Relaxed structures from a DFT study of the etch step (*Ge)(*GeH)(*Si)SiF + HF(g) + H2O(g) → (*Ge)(*GeH)SiF2 + *SiH + H2O(g) (HF breaking the Si-Si back bond, with H2O as the proton's relay) on Si0.5Ge0.5(100)-(2×1), with one H on each dimer atom

They can include metastable forms, forms that only their symmetry keeps from distorting, and reference structures, such as a clean host or a free molecule. Many lattices were held, and may come from another functional. Learned potentials proposed many of the starting structures, and made any amorphous part.

A slab (2 F, 28 Ge, 26 H, 1 O and 28 Si atoms), relaxed in r2SCAN+rVV10 with the first 32 atoms held:
85
Lattice="11.0667 0 0 0 11.0667 0 0 0 27.5" pbc="T T F"
H 3.598 0.842 6.015
H 9.121 0.841 6.005
H 4.704 1.916 6.021
H 10.257 1.954 6.036
H 0.807 3.582 6.037
H 6.372 3.599 6.017
H 1.93 4.685 6.029
H 7.483 4.721 6.046
H 9.133 6.326 6.044
H 3.584 6.371 6
H 4.724 7.489 6.036
H 10.237 7.505 6.044
H 0.831 9.102 6.049
H 6.342 9.119 6.042
H 1.928 10.234 6.017
H 7.467 10.225 6.018
Ge 2.767 0 6.959
Ge 8.3 0 6.959
Si 0 2.767 6.959
Ge 5.533 2.767 6.959
Ge 2.767 5.533 6.959
Si 8.3 5.533 6.959
Si 0 8.3 6.959
Si 5.533 8.3 6.959
Si 1.383 1.383 8.343
Ge 6.917 1.383 8.343
Si 4.15 4.15 8.343
Ge 9.683 4.15 8.343
Si 1.383 6.917 8.343
Si 6.917 6.917 8.343
Ge 4.15 9.683 8.343
Ge 9.683 9.683 8.343
Si 2.72 2.81 9.673
Si 0.049 5.513 9.705
Ge 5.535 5.534 9.726
Ge 2.756 8.28 9.745
Si 8.255 8.299 9.691
Si 5.549 11.046 9.717
Ge 11.064 0.048 9.764
Ge 8.335 2.742 9.792
Ge 4.112 1.385 10.986
Ge 9.658 6.894 10.998
Si 1.359 4.124 11.135
Si 6.938 4.166 11.07
Si 1.397 9.703 11.059
Si 9.717 1.401 11.239
Ge 4.165 6.919 11.23
Ge 6.907 9.666 11.175
Ge 5.54 2.768 12.368
Si 8.28 5.532 12.387
Ge 11.054 8.324 12.364
Si 2.765 11.054 12.362
Si 0.035 2.766 12.594
Ge 2.721 5.49 12.61
Ge 8.341 11.058 12.642
Si 5.539 8.307 12.655
Si 1.455 1.282 13.827
Si 4.079 9.774 13.842
Ge 6.833 1.436 13.944
Ge 4.21 4.069 13.941
Ge 9.634 4.231 13.898
Si 6.994 6.847 13.87
Ge 1.279 6.978 13.929
Si 9.782 9.607 13.914
Si 4.995 0.448 15.115
Si 6.058 5.058 15.095
Ge 8.821 7.782 15.143
Ge 2.261 8.87 15.126
Si 0.506 10.59 15.076
Ge 3.256 2.168 15.154
Ge 7.776 3.303 15.205
Si 10.542 6.046 15.176
H 5.343 0.028 16.506
H 0.164 10.998 16.47
H 2.828 2.522 16.596
H 8.151 2.917 16.646
F 5.559 5.529 16.579
H 10.944 5.668 16.555
H 8.384 8.215 16.561
H 2.666 8.53 16.58
F 8.424 5.494 17.462
H 7.831 6.055 17.977
H 5.99 6.662 18.084
H 6.855 7.852 18.542
O 6.721 6.906 18.669

A slab (2 F, 28 Ge, 26 H, 1 O and 28 Si atoms), relaxed in r2SCAN+rVV10 with the first 32 atoms held:
85
Lattice="11.0667 0 0 0 11.0667 0 0 0 27.5" pbc="T T F"
H 3.598 0.842 6.015
H 9.121 0.841 6.005
H 4.704 1.916 6.021
H 10.257 1.954 6.036
H 0.807 3.582 6.037
H 6.372 3.599 6.017
H 1.93 4.685 6.029
H 7.483 4.721 6.046
H 9.133 6.326 6.044
H 3.584 6.371 6
H 4.724 7.489 6.036
H 10.237 7.505 6.044
H 0.831 9.102 6.049
H 6.342 9.119 6.042
H 1.928 10.234 6.017
H 7.467 10.225 6.018
Ge 2.767 0 6.959
Ge 8.3 0 6.959
Si 0 2.767 6.959
Ge 5.533 2.767 6.959
Ge 2.767 5.533 6.959
Si 8.3 5.533 6.959
Si 0 8.3 6.959
Si 5.533 8.3 6.959
Si 1.383 1.383 8.343
Ge 6.917 1.383 8.343
Si 4.15 4.15 8.343
Ge 9.683 4.15 8.343
Si 1.383 6.917 8.343
Si 6.917 6.917 8.343
Ge 4.15 9.683 8.343
Ge 9.683 9.683 8.343
Si 2.729 2.806 9.672
Si 0.047 5.515 9.709
Ge 5.534 5.534 9.726
Ge 2.758 8.276 9.744
Si 8.255 8.3 9.69
Si 5.549 11.049 9.725
Ge 11.063 0.048 9.761
Ge 8.329 2.741 9.791
Ge 4.131 1.404 11.005
Ge 9.644 6.888 11.004
Si 1.371 4.123 11.125
Si 6.935 4.166 11.069
Si 1.397 9.701 11.053
Si 9.715 1.4 11.232
Ge 4.166 6.921 11.231
Ge 6.901 9.656 11.179
Si 2.766 11.058 12.35
Ge 5.538 2.809 12.409
Si 8.258 5.532 12.392
Ge 11.043 8.33 12.36
Si 0.047 2.763 12.569
Ge 2.739 5.475 12.61
Ge 8.335 11.06 12.637
Si 5.572 8.26 12.67
Si 1.452 1.279 13.814
Si 4.111 9.778 13.806
Ge 9.656 4.227 13.853
Si 6.923 6.719 13.927
Ge 1.274 6.961 13.908
Si 9.757 9.595 13.916
Ge 6.873 1.475 13.955
Ge 4.224 4.115 14.009
Ge 2.233 8.9 15.042
Si 5.001 0.485 15.074
Si 10.519 6.052 15.143
Ge 8.761 7.76 15.105
Si 0.47 10.609 15.059
Ge 3.23 2.183 15.15
Ge 7.851 3.338 15.217
Si 5.98 4.96 15.453
H 5.369 0.014 16.465
H 10.877 5.664 16.538
H 2.616 8.553 16.549
H 0.179 10.988 16.473
H 2.791 2.449 16.605
H 8.349 2.864 16.605
F 5.773 6.272 16.598
H 8.377 8.163 16.556
H 5.461 9.265 16.621
F 5.461 3.996 16.71
H 5.425 7.565 16.776
H 4.053 8.536 16.8
O 5.029 8.5 17.061

A slab (2 F, 28 Ge, 26 H, 1 O and 28 Si atoms), relaxed in r2SCAN+rVV10 with the first 32 atoms held:
85
Lattice="11.0667 0 0 0 11.0667 0 0 0 27.5" pbc="T T F"
H 3.598 0.842 6.015
H 9.121 0.841 6.005
H 4.704 1.916 6.021
H 10.257 1.954 6.036
H 0.807 3.582 6.037
H 6.372 3.599 6.017
H 1.93 4.685 6.029
H 7.483 4.721 6.046
H 9.133 6.326 6.044
H 3.584 6.371 6
H 4.724 7.489 6.036
H 10.237 7.505 6.044
H 0.831 9.102 6.049
H 6.342 9.119 6.042
H 1.928 10.234 6.017
H 7.467 10.225 6.018
Ge 2.767 0 6.959
Ge 8.3 0 6.959
Si 0 2.767 6.959
Ge 5.533 2.767 6.959
Ge 2.767 5.533 6.959
Si 8.3 5.533 6.959
Si 0 8.3 6.959
Si 5.533 8.3 6.959
Si 1.383 1.383 8.343
Ge 6.917 1.383 8.343
Si 4.15 4.15 8.343
Ge 9.683 4.15 8.343
Si 1.383 6.917 8.343
Si 6.917 6.917 8.343
Ge 4.15 9.683 8.343
Ge 9.683 9.683 8.343
Si 5.538 0.007 9.711
Si 2.731 2.807 9.685
Si 0.071 5.505 9.712
Ge 5.529 5.532 9.726
Ge 2.754 8.27 9.744
Si 8.26 8.295 9.681
Ge 11.061 0.046 9.762
Ge 8.32 2.743 9.793
Ge 4.124 1.406 11.028
Ge 9.67 6.887 10.982
Si 1.395 9.696 11.05
Si 6.916 4.158 11.078
Ge 6.903 9.687 11.122
Si 9.705 1.4 11.231
Si 1.395 4.127 11.164
Ge 4.17 6.918 11.236
Si 8.265 5.541 12.35
Ge 11.058 8.31 12.361
Si 2.756 11.044 12.353
Ge 5.55 2.788 12.452
Si 0.024 2.767 12.574
Si 5.531 8.371 12.592
Ge 8.336 11.027 12.619
Ge 2.772 5.489 12.686
Si 7.026 6.962 13.741
Si 1.401 1.247 13.788
Si 4.066 9.769 13.84
Ge 9.617 4.245 13.85
Ge 1.28 6.976 13.948
Si 9.769 9.582 13.906
Ge 6.834 1.36 13.96
Ge 4.204 4.015 14.095
H 6.134 6.032 14.493
Si 4.953 0.424 15.138
Ge 8.788 7.784 15.14
Ge 2.239 8.884 15.123
Si 0.469 10.581 15.06
Ge 3.159 2.083 15.152
Ge 7.943 3.123 15.234
Si 10.507 6.048 15.151
Si 5.885 4.237 15.851
O 5.547 8.313 16.29
H 0.13 11.009 16.448
H 5.284 0.021 16.533
H 10.842 5.639 16.545
H 2.691 2.4 16.587
H 8.548 2.62 16.567
H 5.664 7.403 16.595
H 8.356 8.163 16.566
H 2.617 8.566 16.592
F 5.991 5.56 16.774
H 4.86 8.68 16.856
F 5.362 3.193 16.966

A slab (2 F, 28 Ge, 26 H, 1 O and 28 Si atoms), relaxed in r2SCAN+rVV10 with the first 32 atoms held:
85
Lattice="11.0667 0 0 0 11.0667 0 0 0 27.5" pbc="T T F"
H 3.598 0.842 6.015
H 9.121 0.841 6.005
H 4.704 1.916 6.021
H 10.257 1.954 6.036
H 0.807 3.582 6.037
H 6.372 3.599 6.017
H 1.93 4.685 6.029
H 7.483 4.721 6.046
H 9.133 6.326 6.044
H 3.584 6.371 6
H 4.724 7.489 6.036
H 10.237 7.505 6.044
H 0.831 9.102 6.049
H 6.342 9.119 6.042
H 1.928 10.234 6.017
H 7.467 10.225 6.018
Ge 2.767 0 6.959
Ge 8.3 0 6.959
Si 0 2.767 6.959
Ge 5.533 2.767 6.959
Ge 2.767 5.533 6.959
Si 8.3 5.533 6.959
Si 0 8.3 6.959
Si 5.533 8.3 6.959
Si 1.383 1.383 8.343
Ge 6.917 1.383 8.343
Si 4.15 4.15 8.343
Ge 9.683 4.15 8.343
Si 1.383 6.917 8.343
Si 6.917 6.917 8.343
Ge 4.15 9.683 8.343
Ge 9.683 9.683 8.343
Si 2.723 2.81 9.674
Si 0.055 5.511 9.705
Ge 5.533 5.532 9.726
Ge 2.754 8.277 9.746
Si 8.257 8.299 9.688
Si 5.548 11.05 9.718
Ge 0 0.044 9.764
Ge 8.334 2.739 9.791
Ge 4.119 1.392 10.994
Ge 9.668 6.9 10.991
Si 1.371 4.127 11.138
Si 6.935 4.161 11.067
Si 1.396 9.7 11.065
Si 9.72 1.399 11.236
Ge 4.154 6.91 11.231
Ge 6.905 9.664 11.168
Ge 5.533 2.787 12.387
Si 8.283 5.534 12.361
Ge 11.061 8.315 12.378
Si 2.768 11.056 12.361
Si 0.047 2.762 12.583
Ge 2.723 5.484 12.64
Si 5.531 8.303 12.64
Ge 8.343 11.052 12.636
Si 1.461 1.284 13.828
Si 6.99 6.846 13.835
Si 4.083 9.772 13.838
Ge 6.828 1.42 13.935
Ge 9.645 4.234 13.861
Si 9.778 9.604 13.916
Ge 4.202 4.069 13.994
Ge 1.279 6.969 13.962
Si 4.997 0.439 15.12
Si 6.096 5.054 15.08
Ge 8.794 7.779 15.128
Ge 2.253 8.886 15.12
Si 0.495 10.601 15.074
Ge 3.255 2.154 15.18
Ge 7.799 3.293 15.161
Si 10.514 6.044 15.17
F 2.474 5.267 16.256
H 5.356 0.006 16.503
H 0.161 11.009 16.471
H 2.829 2.463 16.627
H 8.18 2.985 16.628
F 5.804 5.526 16.624
H 10.805 5.655 16.576
H 8.341 8.161 16.556
H 2.657 8.602 16.593
H 2.887 5.719 17.013
H 4.577 6.281 17.799
H 3.525 7.394 17.978
O 3.671 6.448 18.103

A slab (2 F, 28 Ge, 26 H, 1 O and 28 Si atoms), relaxed in r2SCAN+rVV10 with the first 32 atoms held:
85
Lattice="11.0667 0 0 0 11.0667 0 0 0 27.5" pbc="T T F"
H 3.598 0.842 6.015
H 9.121 0.841 6.005
H 4.704 1.916 6.021
H 10.257 1.954 6.036
H 0.807 3.582 6.037
H 6.372 3.599 6.017
H 1.93 4.685 6.029
H 7.483 4.721 6.046
H 9.133 6.326 6.044
H 3.584 6.371 6
H 4.724 7.489 6.036
H 10.237 7.505 6.044
H 0.831 9.102 6.049
H 6.342 9.119 6.042
H 1.928 10.234 6.017
H 7.467 10.225 6.018
Ge 2.767 0 6.959
Ge 8.3 0 6.959
Si 0 2.767 6.959
Ge 5.533 2.767 6.959
Ge 2.767 5.533 6.959
Si 8.3 5.533 6.959
Si 0 8.3 6.959
Si 5.533 8.3 6.959
Si 1.383 1.383 8.343
Ge 6.917 1.383 8.343
Si 4.15 4.15 8.343
Ge 9.683 4.15 8.343
Si 1.383 6.917 8.343
Si 6.917 6.917 8.343
Ge 4.15 9.683 8.343
Ge 9.683 9.683 8.343
Si 2.725 2.812 9.673
Si 0.056 5.513 9.704
Ge 5.534 5.533 9.728
Ge 2.755 8.278 9.748
Si 8.255 8.297 9.686
Si 5.547 11.049 9.718
Ge 0 0.044 9.763
Ge 8.333 2.739 9.791
Ge 4.118 1.393 10.992
Ge 9.664 6.897 10.989
Si 1.382 4.138 11.136
Si 6.935 4.161 11.071
Si 1.396 9.701 11.066
Si 9.718 1.397 11.233
Ge 4.16 6.915 11.235
Ge 6.895 9.652 11.167
Ge 5.53 2.785 12.391
Si 8.282 5.537 12.366
Ge 11.055 8.314 12.373
Si 2.77 11.057 12.361
Si 0.055 2.77 12.562
Ge 2.736 5.496 12.649
Ge 8.332 11.04 12.62
Si 5.529 8.299 12.663
Si 1.458 1.301 13.81
Ge 9.664 4.233 13.843
Ge 6.831 1.405 13.926
Si 6.99 6.832 13.86
Si 9.767 9.605 13.904
Si 4.066 9.772 13.854
Ge 4.225 4.083 14.009
Ge 1.289 6.993 13.961
Si 0.465 10.636 15.049
Si 4.987 0.447 15.118
Ge 7.842 3.254 15.137
Si 6.148 5.007 15.106
Ge 8.808 7.772 15.132
Ge 2.209 8.928 15.131
Ge 3.248 2.169 15.172
Si 10.535 6.038 15.16
F 3.207 6.03 16.359
H 0.118 11.053 16.44
H 5.338 0.022 16.511
H 3.843 6.718 16.545
H 2.809 2.487 16.618
H 8.228 2.94 16.602
H 10.856 5.635 16.558
H 8.37 8.152 16.57
H 2.538 8.677 16.619
F 5.965 5.389 16.68
O 5.033 7.832 16.684
H 5.771 7.395 17.127
H 4.89 8.678 17.12

A slab (2 F, 28 Ge, 26 H, 1 O and 28 Si atoms), relaxed in r2SCAN+rVV10 with the first 32 atoms held:
85
Lattice="11.0667 0 0 0 11.0667 0 0 0 27.5" pbc="T T F"
H 3.598 0.842 6.015
H 9.121 0.841 6.005
H 4.704 1.916 6.021
H 10.257 1.954 6.036
H 0.807 3.582 6.037
H 6.372 3.599 6.017
H 1.93 4.685 6.029
H 7.483 4.721 6.046
H 9.133 6.326 6.044
H 3.584 6.371 6
H 4.724 7.489 6.036
H 10.237 7.505 6.044
H 0.831 9.102 6.049
H 6.342 9.119 6.042
H 1.928 10.234 6.017
H 7.467 10.225 6.018
Ge 2.767 0 6.959
Ge 8.3 0 6.959
Si 0 2.767 6.959
Ge 5.533 2.767 6.959
Ge 2.767 5.533 6.959
Si 8.3 5.533 6.959
Si 0 8.3 6.959
Si 5.533 8.3 6.959
Si 1.383 1.383 8.343
Ge 6.917 1.383 8.343
Si 4.15 4.15 8.343
Ge 9.683 4.15 8.343
Si 1.383 6.917 8.343
Si 6.917 6.917 8.343
Ge 4.15 9.683 8.343
Ge 9.683 9.683 8.343
Si 2.723 2.809 9.673
Si 0.054 5.511 9.704
Ge 5.533 5.533 9.727
Ge 2.754 8.279 9.747
Si 8.255 8.3 9.688
Si 5.548 11.05 9.718
Ge -0.001 0.045 9.765
Ge 8.334 2.738 9.792
Ge 4.116 1.39 10.993
Ge 9.666 6.899 10.989
Si 1.367 4.124 11.135
Si 6.935 4.162 11.068
Si 1.396 9.701 11.066
Si 9.718 1.397 11.239
Ge 4.16 6.917 11.231
Ge 6.905 9.666 11.17
Ge 5.539 2.777 12.385
Si 8.284 5.535 12.363
Ge 11.052 8.32 12.374
Si 2.768 11.056 12.365
Si 0.044 2.76 12.584
Ge 2.721 5.49 12.623
Si 5.534 8.309 12.647
Ge 8.344 11.048 12.643
Si 1.456 1.28 13.83
Si 6.998 6.849 13.839
Si 4.073 9.769 13.845
Ge 6.833 1.421 13.947
Ge 9.643 4.232 13.863
Ge 1.283 6.982 13.946
Si 9.782 9.603 13.927
Ge 4.208 4.072 13.973
Si 4.991 0.442 15.122
Si 6.091 5.06 15.077
Ge 8.807 7.774 15.143
Ge 2.257 8.875 15.146
Si 0.504 10.594 15.085
Ge 3.25 2.163 15.172
Ge 7.797 3.3 15.171
Si 10.531 6.038 15.164
H 5.346 0.015 16.511
H 0.159 11.013 16.474
H 2.823 2.506 16.614
H 8.18 2.99 16.635
F 5.753 5.54 16.6
H 10.867 5.637 16.558
H 8.351 8.15 16.571
H 2.645 8.538 16.597
H 5.216 8.707 17.351
H 5.546 7.204 17.461
O 5.213 7.962 17.962
H 3.72 7.526 18.428
F 2.833 7.231 18.617

A slab (2 F, 28 Ge, 26 H, 1 O and 28 Si atoms), relaxed in r2SCAN+rVV10 with the first 32 atoms held:
85
Lattice="11.0667 0 0 0 11.0667 0 0 0 27.5" pbc="T T F"
H 3.598 0.842 6.015
H 9.121 0.841 6.005
H 4.704 1.916 6.021
H 10.257 1.954 6.036
H 0.807 3.582 6.037
H 6.372 3.599 6.017
H 1.93 4.685 6.029
H 7.483 4.721 6.046
H 9.133 6.326 6.044
H 3.584 6.371 6
H 4.724 7.489 6.036
H 10.237 7.505 6.044
H 0.831 9.102 6.049
H 6.342 9.119 6.042
H 1.928 10.234 6.017
H 7.467 10.225 6.018
Ge 2.767 0 6.959
Ge 8.3 0 6.959
Si 0 2.767 6.959
Ge 5.533 2.767 6.959
Ge 2.767 5.533 6.959
Si 8.3 5.533 6.959
Si 0 8.3 6.959
Si 5.533 8.3 6.959
Si 1.383 1.383 8.343
Ge 6.917 1.383 8.343
Si 4.15 4.15 8.343
Ge 9.683 4.15 8.343
Si 1.383 6.917 8.343
Si 6.917 6.917 8.343
Ge 4.15 9.683 8.343
Ge 9.683 9.683 8.343
Si 2.723 2.809 9.671
Si 0.05 5.513 9.705
Ge 5.534 5.535 9.726
Ge 2.755 8.28 9.746
Si 8.255 8.3 9.688
Si 5.548 11.048 9.719
Ge 0 0.044 9.764
Ge 8.334 2.739 9.792
Ge 4.113 1.387 10.99
Ge 9.661 6.899 10.994
Si 1.367 4.125 11.131
Si 6.938 4.167 11.067
Si 1.399 9.704 11.065
Si 9.716 1.394 11.235
Ge 4.168 6.925 11.23
Ge 6.9 9.658 11.173
Ge 5.54 2.776 12.371
Si 8.271 5.545 12.376
Ge 11.054 8.324 12.371
Si 2.774 11.05 12.369
Si 0.045 2.757 12.575
Ge 2.727 5.496 12.611
Ge 8.339 11.045 12.638
Si 5.534 8.311 12.665
Si 1.454 1.281 13.822
Ge 9.646 4.228 13.849
Ge 6.823 1.415 13.935
Si 6.985 6.851 13.874
Ge 1.296 6.988 13.937
Si 9.783 9.607 13.924
Si 4.081 9.778 13.862
Ge 4.206 4.074 13.954
Si 4.989 0.454 15.135
Ge 7.798 3.291 15.147
Si 6.084 5.038 15.082
Si 10.541 6.035 15.14
Ge 8.819 7.768 15.135
Ge 2.265 8.88 15.145
Si 0.505 10.593 15.08
Ge 3.25 2.169 15.152
F 5.572 8.423 16.085
H 5.339 0.087 16.534
H 10.876 5.634 16.539
H 0.155 11.016 16.469
H 2.815 2.528 16.591
H 8.175 2.984 16.617
F 5.73 5.396 16.643
H 8.432 8.141 16.586
H 2.646 8.537 16.601
H 5.773 8.141 16.993
H 6.065 6.579 18.048
O 6.11 7.502 18.344
H 7.036 7.66 18.557

A slab (2 F, 28 Ge, 24 H and 28 Si atoms), relaxed in r2SCAN+rVV10 with the first 32 atoms held:
82
Lattice="11.0667 0 0 0 11.0667 0 0 0 27.5" pbc="T T F"
H 3.598 0.842 6.015
H 9.121 0.841 6.005
H 4.704 1.916 6.021
H 10.257 1.954 6.036
H 0.807 3.582 6.037
H 6.372 3.599 6.017
H 1.93 4.685 6.029
H 7.483 4.721 6.046
H 9.133 6.326 6.044
H 3.584 6.371 6
H 4.724 7.489 6.036
H 10.237 7.505 6.044
H 0.831 9.102 6.049
H 6.342 9.119 6.042
H 1.928 10.234 6.017
H 7.467 10.225 6.018
Ge 2.767 0 6.959
Ge 8.3 0 6.959
Si 0 2.767 6.959
Ge 5.533 2.767 6.959
Ge 2.767 5.533 6.959
Si 8.3 5.533 6.959
Si 0 8.3 6.959
Si 5.533 8.3 6.959
Si 1.383 1.383 8.343
Ge 6.917 1.383 8.343
Si 4.15 4.15 8.343
Ge 9.683 4.15 8.343
Si 1.383 6.917 8.343
Si 6.917 6.917 8.343
Ge 4.15 9.683 8.343
Ge 9.683 9.683 8.343
Si 5.538 0.008 9.71
Si 2.73 2.808 9.685
Si 0.071 5.504 9.712
Ge 5.53 5.53 9.726
Ge 2.753 8.267 9.744
Si 8.264 8.293 9.68
Ge 11.061 0.047 9.762
Ge 8.322 2.741 9.794
Ge 4.126 1.41 11.027
Ge 9.674 6.887 10.984
Si 1.393 9.692 11.049
Si 6.915 4.155 11.078
Ge 6.912 9.693 11.117
Si 9.709 1.401 11.233
Si 1.393 4.124 11.167
Ge 4.163 6.91 11.235
Si 8.271 5.533 12.348
Si 2.753 11.048 12.346
Ge 11.06 8.308 12.367
Ge 5.549 2.79 12.456
Si 0.025 2.765 12.584
Si 5.532 8.372 12.571
Ge 8.342 11.031 12.623
Ge 2.768 5.478 12.693
Si 7.021 6.957 13.722
Si 1.406 1.24 13.797
Si 4.064 9.767 13.821
Ge 9.609 4.241 13.865
Si 9.774 9.582 13.912
Ge 6.837 1.365 13.962
Ge 1.277 6.973 13.955
Ge 4.208 4.012 14.107
H 6.109 6.047 14.471
Si 4.966 0.407 15.132
Ge 8.773 7.784 15.133
Ge 2.257 8.87 15.133
Si 0.482 10.569 15.071
Ge 3.171 2.07 15.16
Ge 7.925 3.132 15.248
Si 10.498 6.05 15.159
Si 5.876 4.269 15.873
H 8.303 8.173 16.548
H 0.14 11.004 16.456
H 5.31 11.029 16.512
H 2.706 2.373 16.598
H 8.538 2.609 16.569
H 10.828 5.649 16.557
H 2.676 8.546 16.583
F 5.985 5.613 16.73
F 5.353 3.231 16.991
